Relaxed structures from a DFT study of MoF6 adsorbed on β-Si3N4(0001) with 6.0 NH2 and 6.0 NH per nm²

They can include metastable forms and reference structures, such as a clean host or a free molecule. Learned potentials proposed many of the starting structures, and made any amorphous part.

A slab (F6H45MoN69Si45), relaxed in r2SCAN+rVV10 with the first 60 atoms held:
166
Lattice="13.1581 0 0 -6.5791 11.3953 0 0 0 30" pbc="T T F"
H 10.907 0.976 5
H 6.859 1.361 5
H 1.971 1.461 5
H 4.328 4.775 5
H 0.28 5.159 5
H 8.55 5.26 5
H -2.251 8.573 5
H 6.859 8.957 5
H 1.971 9.058 5
H 4.546 1.866 5.36
H -0.657 2.727 5.36
H 9.268 3.005 5.359
H -2.033 5.664 5.36
H 5.922 6.525 5.36
H 2.689 6.803 5.359
H 4.546 9.463 5.36
H -0.657 10.323 5.36
H -3.89 10.602 5.359
N 8.772 0 6.197
Si 10.487 0.212 6.197
Si 7.731 1.379 6.197
Si 1.52 2.207 6.197
N -0.203 2.392 6.197
N 4.609 2.426 6.197
N 8.752 2.779 6.197
N 2.193 3.798 6.197
Si 3.908 4.011 6.197
Si 1.152 5.177 6.197
Si 8.099 6.006 6.197
N -1.97 6.225 6.197
N 6.376 6.191 6.197
N 2.173 6.577 6.197
N -4.386 7.597 6.197
Si -2.672 7.809 6.197
Si 7.731 8.975 6.197
Si 1.52 9.804 6.197
N -0.203 9.989 6.197
N 4.609 10.023 6.197
N -4.406 10.375 6.197
N 4.386 0 7.649
N 10.985 1.02 7.649
N 1.97 1.372 7.649
N 6.782 1.406 7.649
Si 5.059 1.591 7.649
Si -1.152 2.42 7.649
Si 9.251 3.586 7.649
N -2.193 3.799 7.649
N 4.406 4.818 7.649
N 0.203 5.205 7.649
N 8.549 5.171 7.649
Si -1.52 5.389 7.649
Si 5.427 6.218 7.649
Si 2.672 7.384 7.649
N 4.386 7.597 7.649
N -2.173 8.617 7.649
N 1.97 8.969 7.649
N 6.782 9.003 7.649
Si 5.059 9.188 7.649
Si -1.152 10.017 7.649
Si -3.908 11.183 7.649
N 8.774 0.001 9.126
Si 10.494 0.202 9.104
Si 7.741 1.389 9.103
Si 1.506 2.211 9.092
N -0.219 2.387 9.102
N 4.612 2.414 9.101
N 8.761 2.792 9.096
N 2.191 3.799 9.121
Si 3.911 4.005 9.102
Si 1.158 5.192 9.101
Si 8.085 6.005 9.103
N -1.963 6.208 9.096
N 6.36 6.191 9.095
N 2.18 6.592 9.095
N 8.771 7.596 9.127
Si -2.666 7.794 9.101
Si 7.735 8.982 9.101
Si 1.509 9.806 9.101
N -0.217 9.988 9.094
N 4.618 10.012 9.094
N -4.4 10.386 9.089
N 1.964 1.376 10.546
N 4.394 4.818 10.549
Si -3.903 11.19 10.541
N 10.988 1.002 10.56
N 6.8 1.408 10.559
Si 5.082 1.585 10.554
Si -1.161 2.4 10.569
Si 9.25 3.603 10.559
N 0.217 5.217 10.553
N 8.535 5.176 10.556
Si -1.501 5.385 10.559
Si 5.414 6.211 10.556
Si 2.667 7.402 10.558
N 4.385 7.602 10.649
N -2.173 8.598 10.553
N 1.952 8.975 10.554
N 6.792 9.018 10.554
Si 5.072 9.188 10.558
Si -1.161 9.997 10.553
N -2.188 11.391 10.648
N -2.186 3.794 10.66
N 4.583 2.473 11.927
N 8.745 2.734 11.941
N 6.42 6.211 11.938
N -2.008 6.255 11.938
N 2.164 6.536 11.941
N -0.157 10.005 11.935
N 4.566 10.057 11.939
N -4.392 10.309 11.927
Si 10.472 0.23 12.03
Si 7.732 1.364 12.021
Si 1.545 2.255 11.972
N -0.146 2.388 11.962
Si 3.909 4.042 12.024
Si 1.137 5.175 12.024
Si 8.116 6.005 12.023
Si -2.683 7.82 12.019
Si 7.715 8.952 12.018
Si 1.539 9.8 12.022
N 2.202 3.812 12.137
N 8.77 7.597 12.173
N 2.186 11.39 12.17
H 9.501 2.687 12.626
H -2.407 5.624 12.633
H 2.905 6.507 12.639
H 6.073 6.869 12.635
H 4.174 9.422 12.634
H -3.611 10.196 12.578
H -0.544 10.616 12.648
H -0.492 3.056 12.654
H 4.841 2.013 12.791
H 1.686 0.335 13.242
H 3.093 1.118 13.235
N 10.872 1.14 13.433
N 2.095 1.266 13.379
N 4.324 4.903 13.449
N 0.149 5.07 13.422
N 8.687 5.189 13.431
N -2.259 8.739 13.418
N 6.729 8.909 13.431
N 2.095 8.983 13.433
N 6.756 1.343 13.46
H 8.402 4.235 13.589
H 5.292 5.125 13.624
H -0.514 5.807 13.607
H 1.78 8.041 13.611
H -1.281 8.892 13.614
H 6.078 9.67 13.563
H 11.839 1.306 13.668
H 6.434 2.225 13.835
H 7.143 0.795 14.215
H 10.353 0.882 14.261
H 3.848 4.583 14.282
H 0.604 4.739 14.261
H 8.667 5.731 14.283
H -2.771 8.516 14.26
H 7.247 8.74 14.284
H 2.129 9.532 14.28
F 0.273 1.182 15.045
F 1.96 3.335 15.027
F 3.826 1.832 15.088
F -4.406 11.103 15.349
Mo 2.027 1.558 15.601
F 1.008 2.319 16.95
F 2.952 1.075 17.13

A slab (F6H45MoN69Si45), relaxed in r2SCAN+rVV10 with the first 60 atoms held:
166
Lattice="13.1581 0 0 -6.5791 11.3953 0 0 0 30" pbc="T T F"
H 10.907 0.976 5
H 6.859 1.361 5
H 1.971 1.461 5
H 4.328 4.775 5
H 0.28 5.159 5
H 8.55 5.26 5
H -2.251 8.573 5
H 6.859 8.957 5
H 1.971 9.058 5
H 4.546 1.866 5.36
H -0.657 2.727 5.36
H 9.268 3.005 5.359
H -2.033 5.664 5.36
H 5.922 6.525 5.36
H 2.689 6.803 5.359
H 4.546 9.463 5.36
H -0.657 10.323 5.36
H -3.89 10.602 5.359
N 8.772 0 6.197
Si 10.487 0.212 6.197
Si 7.731 1.379 6.197
Si 1.52 2.207 6.197
N -0.203 2.392 6.197
N 4.609 2.426 6.197
N 8.752 2.779 6.197
N 2.193 3.798 6.197
Si 3.908 4.011 6.197
Si 1.152 5.177 6.197
Si 8.099 6.006 6.197
N -1.97 6.225 6.197
N 6.376 6.191 6.197
N 2.173 6.577 6.197
N -4.386 7.597 6.197
Si -2.672 7.809 6.197
Si 7.731 8.975 6.197
Si 1.52 9.804 6.197
N -0.203 9.989 6.197
N 4.609 10.023 6.197
N -4.406 10.375 6.197
N 4.386 0 7.649
N 10.985 1.02 7.649
N 1.97 1.372 7.649
N 6.782 1.406 7.649
Si 5.059 1.591 7.649
Si -1.152 2.42 7.649
Si 9.251 3.586 7.649
N -2.193 3.799 7.649
N 4.406 4.818 7.649
N 0.203 5.205 7.649
N 8.549 5.171 7.649
Si -1.52 5.389 7.649
Si 5.427 6.218 7.649
Si 2.672 7.384 7.649
N 4.386 7.597 7.649
N -2.173 8.617 7.649
N 1.97 8.969 7.649
N 6.782 9.003 7.649
Si 5.059 9.188 7.649
Si -1.152 10.017 7.649
Si -3.908 11.183 7.649
N 8.772 0 9.124
Si 10.492 0.2 9.106
Si 7.738 1.389 9.106
Si 1.506 2.208 9.106
N -0.219 2.39 9.092
N 4.619 2.413 9.094
N 8.759 2.793 9.092
N 2.193 3.799 9.124
Si 3.914 3.998 9.107
Si 1.16 5.188 9.105
Si 8.085 6.008 9.106
N -1.961 6.212 9.092
N 6.359 6.189 9.094
N 2.18 6.592 9.094
N -4.386 7.597 9.124
Si -2.666 7.798 9.106
Si 7.738 8.987 9.107
Si 1.506 9.805 9.106
N -0.22 9.987 9.095
N 4.618 10.01 9.094
N -4.399 10.39 9.094
N 4.386 0 10.643
N 10.989 1.001 10.555
N 1.95 1.378 10.555
N 6.797 1.42 10.555
Si 5.078 1.586 10.561
Si -1.166 2.406 10.557
Si 9.245 3.605 10.557
N -2.193 3.798 10.637
N 4.41 4.801 10.557
N 0.218 5.217 10.555
N 8.53 5.177 10.555
Si -1.501 5.385 10.557
Si 5.415 6.205 10.561
Si 2.666 7.402 10.56
N 4.386 7.597 10.644
N -2.169 8.597 10.555
N 1.952 8.974 10.557
N 6.796 9.016 10.557
Si 5.077 9.184 10.561
Si -1.165 10.002 10.562
Si -3.913 11.202 10.562
N -0.159 2.42 11.932
N 4.565 2.455 11.936
N 8.754 2.726 11.931
N -2.016 6.25 11.931
N 6.423 6.217 11.937
N 2.172 6.523 11.937
N -0.157 10.013 11.937
N 4.562 10.051 11.937
N -4.408 10.323 11.937
Si 10.476 0.228 12.026
Si 7.724 1.365 12.026
Si 1.535 2.208 12.026
Si 3.898 4.025 12.026
Si 1.143 5.16 12.026
Si 8.117 6.007 12.026
Si -2.68 7.822 12.026
Si 7.723 8.96 12.027
Si 1.537 9.806 12.027
N 8.771 0.001 12.175
N 2.193 3.798 12.175
N -4.386 7.597 12.175
H 4.187 1.825 12.643
H 9.496 2.701 12.63
H -0.508 3.075 12.63
H -2.409 5.62 12.629
H 2.92 6.488 12.63
H 6.079 6.883 12.63
H 4.158 9.421 12.63
H -3.674 10.312 12.643
H -0.514 10.653 12.644
N 10.914 1.129 13.429
N 6.739 1.31 13.428
N 2.076 1.384 13.428
N 4.335 4.924 13.432
N 0.144 5.088 13.429
N 8.678 5.178 13.429
N -2.235 8.701 13.428
N 6.726 8.889 13.432
N 2.098 8.978 13.432
H 1.786 0.44 13.622
H 11.892 1.315 13.592
H 6.068 2.035 13.622
H 8.351 4.237 13.591
H 5.315 5.119 13.573
H -0.507 5.842 13.593
H 1.775 8.032 13.575
H -1.272 8.922 13.622
H 6.069 9.642 13.574
H 10.446 0.847 14.279
H 7.153 0.941 14.271
H 2.192 1.927 14.271
H 3.905 4.593 14.286
H 0.623 4.824 14.278
H 8.669 5.724 14.279
H -2.763 8.533 14.271
H 7.226 8.681 14.286
H 2.028 9.516 14.286
F 4.434 1.502 15.377
F -0.899 10.589 15.362
F -3.523 10.667 15.367
Mo -2.186 11.378 16.443
F 5.733 0.69 17.494
F 3.108 0.776 17.502
F -2.235 9.855 17.483

A slab (F6H45MoN69Si45), relaxed in r2SCAN+rVV10 with the first 60 atoms held:
166
Lattice="13.1581 0 0 -6.5791 11.3953 0 0 0 30" pbc="T T F"
H 10.907 0.976 5
H 6.859 1.361 5
H 1.971 1.461 5
H 4.328 4.775 5
H 0.28 5.159 5
H 8.55 5.26 5
H -2.251 8.573 5
H 6.859 8.957 5
H 1.971 9.058 5
H 4.546 1.866 5.36
H -0.657 2.727 5.36
H 9.268 3.005 5.359
H -2.033 5.664 5.36
H 5.922 6.525 5.36
H 2.689 6.803 5.359
H 4.546 9.463 5.36
H -0.657 10.323 5.36
H -3.89 10.602 5.359
N 8.772 0 6.197
Si 10.487 0.212 6.197
Si 7.731 1.379 6.197
Si 1.52 2.207 6.197
N -0.203 2.392 6.197
N 4.609 2.426 6.197
N 8.752 2.779 6.197
N 2.193 3.798 6.197
Si 3.908 4.011 6.197
Si 1.152 5.177 6.197
Si 8.099 6.006 6.197
N -1.97 6.225 6.197
N 6.376 6.191 6.197
N 2.173 6.577 6.197
N -4.386 7.597 6.197
Si -2.672 7.809 6.197
Si 7.731 8.975 6.197
Si 1.52 9.804 6.197
N -0.203 9.989 6.197
N 4.609 10.023 6.197
N -4.406 10.375 6.197
N 4.386 0 7.649
N 10.985 1.02 7.649
N 1.97 1.372 7.649
N 6.782 1.406 7.649
Si 5.059 1.591 7.649
Si -1.152 2.42 7.649
Si 9.251 3.586 7.649
N -2.193 3.799 7.649
N 4.406 4.818 7.649
N 0.203 5.205 7.649
N 8.549 5.171 7.649
Si -1.52 5.389 7.649
Si 5.427 6.218 7.649
Si 2.672 7.384 7.649
N 4.386 7.597 7.649
N -2.173 8.617 7.649
N 1.97 8.969 7.649
N 6.782 9.003 7.649
Si 5.059 9.188 7.649
Si -1.152 10.017 7.649
Si -3.908 11.183 7.649
Si 10.482 0.198 9.086
Si 7.734 1.39 9.105
Si 1.515 2.209 9.102
N -0.215 2.393 9.101
N 4.624 2.415 9.096
N 8.757 2.794 9.099
N 2.197 3.8 9.121
Si 3.916 3.997 9.102
Si 1.161 5.185 9.1
Si 8.083 6.007 9.101
N -1.964 6.211 9.097
N 6.358 6.189 9.097
N 2.176 6.592 9.095
N 8.77 7.596 9.132
Si -2.667 7.8 9.103
Si 7.737 8.989 9.104
Si 1.501 9.802 9.102
N -0.222 9.986 9.096
N 4.616 10.011 9.095
N -4.398 10.389 9.094
N 2.186 11.392 9.121
N 10.96 1.015 10.53
N 1.986 1.389 10.546
N 4.392 0.001 10.65
N 6.799 1.423 10.564
Si 5.077 1.59 10.562
Si -1.162 2.402 10.559
Si 9.248 3.599 10.56
N 4.406 4.801 10.558
N 0.214 5.193 10.551
N 8.532 5.175 10.561
Si -1.502 5.381 10.553
Si 5.403 6.21 10.553
Si 2.656 7.399 10.56
N -2.179 8.607 10.555
N 1.948 8.974 10.558
N 6.794 9.016 10.558
Si 5.075 9.184 10.558
Si -1.163 10.005 10.56
Si -3.906 11.202 10.553
N 10.964 3.796 10.658
N 4.376 7.601 10.65
N -0.153 2.34 11.927
N 4.569 2.456 11.946
N 8.754 2.726 11.948
N 6.41 6.236 11.932
N -1.997 6.278 11.92
N 2.153 6.516 11.934
N -0.161 10.007 11.945
N 4.57 10.058 11.944
N -4.408 10.328 11.932
Si 10.451 0.206 11.954
Si 7.718 1.363 12.036
Si 1.539 2.185 12.025
Si 3.89 4.023 12.022
Si 1.139 5.14 12.014
Si 8.1 6.029 12
Si -2.682 7.839 12.025
Si 7.721 8.971 12.026
Si 1.532 9.8 12.026
N 2.185 3.782 12.169
N -4.387 7.6 12.185
N 2.191 11.394 12.161
H 4.159 1.824 12.633
H 2.901 6.48 12.627
H 6.073 6.919 12.611
H 4.137 9.43 12.622
H -3.674 10.32 12.638
H -0.5 10.675 12.637
H 9.442 2.773 12.694
H -2.196 5.679 12.709
H -0.643 2.357 12.811
F 10.97 1.037 13.223
N 2.085 1.374 13.444
N 4.31 4.937 13.425
N -2.248 8.714 13.441
N 6.726 8.894 13.433
N 2.122 8.994 13.429
N 6.745 1.286 13.452
N 0.162 5.139 13.459
N 8.511 5.162 13.473
H 1.725 0.444 13.603
H 6.057 2.011 13.591
H 8.01 4.281 13.555
H 5.282 5.163 13.569
H 1.825 8.049 13.616
H -1.278 8.94 13.603
H 6.071 9.646 13.59
H -0.26 6.03 13.69
H -1.461 4.096 13.859
H 9.978 4.497 13.994
H 7.277 1.119 14.298
H 2 1.927 14.287
H 3.875 4.626 14.283
H 0.673 4.795 14.264
H 8.295 5.723 14.292
H -2.721 8.449 14.293
H 7.219 8.665 14.286
H 2.153 9.555 14.269
N 10.814 3.947 14.375
F 9.494 1.653 15.367
F -0.885 2.409 15.525
Mo 10.574 3.037 15.997
F 8.944 3.919 16.18
F -1.943 4.376 17.113
F 10.853 1.914 17.471

A slab (F6H45MoN69Si45), relaxed in r2SCAN+rVV10 with the first 60 atoms held:
166
Lattice="13.1581 0 0 -6.5791 11.3953 0 0 0 30" pbc="T T F"
H 10.907 0.976 5
H 6.859 1.361 5
H 1.971 1.461 5
H 4.328 4.775 5
H 0.28 5.159 5
H 8.55 5.26 5
H -2.251 8.573 5
H 6.859 8.957 5
H 1.971 9.058 5
H 4.546 1.866 5.36
H -0.657 2.727 5.36
H 9.268 3.005 5.359
H -2.033 5.664 5.36
H 5.922 6.525 5.36
H 2.689 6.803 5.359
H 4.546 9.463 5.36
H -0.657 10.323 5.36
H -3.89 10.602 5.359
N 8.772 0 6.197
Si 10.487 0.212 6.197
Si 7.731 1.379 6.197
Si 1.52 2.207 6.197
N -0.203 2.392 6.197
N 4.609 2.426 6.197
N 8.752 2.779 6.197
N 2.193 3.798 6.197
Si 3.908 4.011 6.197
Si 1.152 5.177 6.197
Si 8.099 6.006 6.197
N -1.97 6.225 6.197
N 6.376 6.191 6.197
N 2.173 6.577 6.197
N -4.386 7.597 6.197
Si -2.672 7.809 6.197
Si 7.731 8.975 6.197
Si 1.52 9.804 6.197
N -0.203 9.989 6.197
N 4.609 10.023 6.197
N -4.406 10.375 6.197
N 4.386 0 7.649
N 10.985 1.02 7.649
N 1.97 1.372 7.649
N 6.782 1.406 7.649
Si 5.059 1.591 7.649
Si -1.152 2.42 7.649
Si 9.251 3.586 7.649
N -2.193 3.799 7.649
N 4.406 4.818 7.649
N 0.203 5.205 7.649
N 8.549 5.171 7.649
Si -1.52 5.389 7.649
Si 5.427 6.218 7.649
Si 2.672 7.384 7.649
N 4.386 7.597 7.649
N -2.173 8.617 7.649
N 1.97 8.969 7.649
N 6.782 9.003 7.649
Si 5.059 9.188 7.649
Si -1.152 10.017 7.649
Si -3.908 11.183 7.649
N 8.772 -0.001 9.121
Si 10.491 0.2 9.107
Si 7.738 1.389 9.108
Si 1.507 2.209 9.108
N -0.219 2.391 9.092
N 4.619 2.413 9.094
N 8.759 2.793 9.091
N 2.193 3.799 9.121
Si 3.913 3.998 9.108
Si 1.16 5.187 9.107
Si 8.085 6.008 9.107
N -1.961 6.212 9.091
N 6.359 6.189 9.093
N 2.18 6.592 9.093
N -4.386 7.598 9.121
Si -2.666 7.798 9.108
Si 7.738 8.987 9.108
Si 1.506 9.805 9.108
N -0.22 9.987 9.094
N 4.618 10.01 9.093
N -4.4 10.391 9.094
N 4.386 0 10.641
N 10.988 1.001 10.554
N 1.95 1.379 10.555
N 6.798 1.42 10.555
Si 5.08 1.586 10.564
Si -1.166 2.405 10.559
Si 9.245 3.605 10.559
N -2.193 3.798 10.636
N 4.409 4.801 10.556
N 0.218 5.216 10.554
N 8.531 5.177 10.554
Si -1.501 5.385 10.559
Si 5.415 6.205 10.562
Si 2.666 7.402 10.562
N 4.386 7.597 10.642
N -2.169 8.597 10.555
N 1.953 8.975 10.556
N 6.795 9.015 10.556
Si 5.077 9.184 10.562
Si -1.167 10.002 10.564
Si -3.914 11.203 10.564
N -0.158 2.415 11.931
N 4.568 2.457 11.935
N 8.75 2.728 11.93
N 6.424 6.215 11.936
N -2.013 6.252 11.93
N 2.17 6.523 11.936
N -0.157 10.01 11.936
N 4.563 10.052 11.936
N -4.411 10.324 11.936
Si 10.475 0.23 12.028
Si 7.721 1.366 12.032
Si 1.536 2.206 12.032
Si 3.898 4.025 12.028
Si 1.143 5.159 12.028
Si 8.119 6.007 12.028
Si -2.678 7.823 12.032
Si 7.723 8.96 12.028
Si 1.536 9.806 12.028
N 8.771 0.001 12.17
N 2.193 3.798 12.169
N -4.385 7.597 12.17
H 4.202 1.828 12.649
H 9.485 2.712 12.636
H -0.512 3.059 12.636
H -2.392 5.623 12.637
H 2.914 6.492 12.633
H 6.078 6.875 12.633
H 4.163 9.424 12.632
H -3.684 10.322 12.65
H -0.518 10.641 12.649
N 10.91 1.129 13.43
N 6.746 1.307 13.432
N 2.076 1.392 13.431
N 4.331 4.926 13.433
N 0.146 5.087 13.43
N 8.679 5.18 13.43
N -2.242 8.697 13.432
N 6.727 8.885 13.432
N 2.1 8.98 13.432
H 11.888 1.305 13.609
H 6.061 2.011 13.65
H 8.342 4.245 13.608
H 5.313 5.111 13.582
H -0.494 5.846 13.61
H 1.77 8.038 13.582
H -1.288 8.937 13.648
H 6.074 9.641 13.581
H 1.806 0.447 13.65
H 7.108 0.858 14.258
H 10.423 0.866 14.276
H 2.286 1.93 14.257
H 3.897 4.597 14.285
H 0.618 4.796 14.275
H 8.694 5.732 14.276
H -2.807 8.6 14.261
H 7.227 8.672 14.285
H 2.035 9.521 14.285
F 4.421 1.537 15.375
F -0.891 10.598 15.354
F -3.543 10.667 15.354
Mo -2.198 11.389 16.43
F -2.248 9.843 17.441
F 5.732 0.711 17.464
F 3.077 0.791 17.468
